Relaxed structures: Pd(111) on Ti-ended PbTiO3(100) (tetragonal perovskite structure)

The metal film is strained to fit the substrate, and the learned potential PET-MAD placed it. DFT then relaxed the substrate's upper half and the film's two nearest planes, with the rest of the film rigid.

The substrate's slab alone (36 O, 12 Pb and 12 Ti atoms), relaxed in r2SCAN+rVV10:
60
Lattice="3.8744 4.215 0 -7.7487 8.43 0 0 0 29.7237" pbc="T T F"
O -1.937 2.619 5.501
O 1.937 2.619 5.501
Pb -0.003 3.999 5.5
O -5.811 6.834 5.501
O -1.937 6.834 5.501
Pb -3.878 8.214 5.5
Pb -0.003 8.214 5.5
Pb -3.878 12.429 5.5
Ti -1.937 2.232 7.343
Ti 1.937 2.232 7.343
O -1.935 4.669 7.339
O 1.939 4.669 7.339
Ti -5.812 6.447 7.343
Ti -1.937 6.447 7.343
O -5.81 8.884 7.339
O -1.935 8.884 7.339
O 0 2.63 7.377
O -3.874 6.845 7.377
O 0 6.845 7.377
O -3.874 11.06 7.377
O -1.937 2.609 9.332
O 1.937 2.609 9.332
Pb 0 4.192 9.332
O -5.812 6.824 9.332
O -1.937 6.824 9.332
Pb -3.874 8.407 9.332
Pb 0 8.407 9.332
Pb -3.874 12.622 9.332
Ti -1.937 2.258 11.228
Ti 1.937 2.258 11.228
Ti -5.811 6.473 11.228
Ti -1.937 6.473 11.228
O 0 2.618 11.263
O -1.937 4.713 11.259
O 1.937 4.713 11.259
O -3.874 6.833 11.263
O 0 6.833 11.263
O -5.811 8.928 11.259
O -1.937 8.928 11.259
O -3.874 11.048 11.263
O -1.937 2.588 13.215
O 1.937 2.588 13.215
O -5.811 6.803 13.215
O -1.937 6.803 13.215
Pb 0 0.067 13.357
Pb -3.874 4.282 13.357
Pb 0 4.282 13.357
Pb -3.874 8.497 13.357
Ti -1.937 2.282 15.017
Ti 1.937 2.282 15.017
Ti -5.811 6.497 15.017
Ti -1.937 6.497 15.017
O -1.937 4.741 15.07
O 1.937 4.741 15.07
O -5.811 8.956 15.07
O -1.937 8.956 15.07
O 0 2.599 15.217
O -3.874 6.814 15.217
O 0 6.814 15.217
O -3.874 11.029 15.217

The strained film alone (40 Pd atoms), relaxed in r2SCAN+rVV10:
40
Lattice="3.8744 4.215 0 -7.7487 8.43 0 0 0 29.7237" pbc="T T F"
Pd -0.074 0.226 17.454
Pd 1.863 2.334 17.454
Pd -0.849 2.755 17.454
Pd 1.088 4.863 17.454
Pd -1.624 5.284 17.454
Pd -4.336 5.706 17.454
Pd 0.313 7.392 17.454
Pd -2.399 7.813 17.454
Pd -5.111 8.235 17.454
Pd -3.174 10.342 17.454
Pd 0.454 1.726 19.723
Pd 2.391 3.834 19.723
Pd -0.321 4.255 19.723
Pd -3.033 4.677 19.723
Pd 1.617 6.363 19.723
Pd -1.096 6.784 19.723
Pd -3.808 7.206 19.723
Pd -6.52 7.627 19.723
Pd -1.87 9.313 19.723
Pd -4.582 9.735 19.723
Pd -0.978 1.12 21.959
Pd 0.959 3.227 21.959
Pd -1.753 3.649 21.959
Pd 0.185 5.756 21.959
Pd -2.527 6.178 21.959
Pd -5.24 6.599 21.959
Pd -0.59 8.285 21.959
Pd -3.302 8.707 21.959
Pd -6.014 9.128 21.959
Pd -4.077 11.236 21.959
Pd -0.59 2.665 24.206
Pd 1.347 4.773 24.206
Pd -1.365 5.194 24.206
Pd -4.077 5.616 24.206
Pd 0.572 7.302 24.206
Pd -2.14 7.723 24.206
Pd -4.852 8.145 24.206
Pd -7.564 8.566 24.206
Pd -2.915 10.252 24.206
Pd -5.627 10.674 24.206
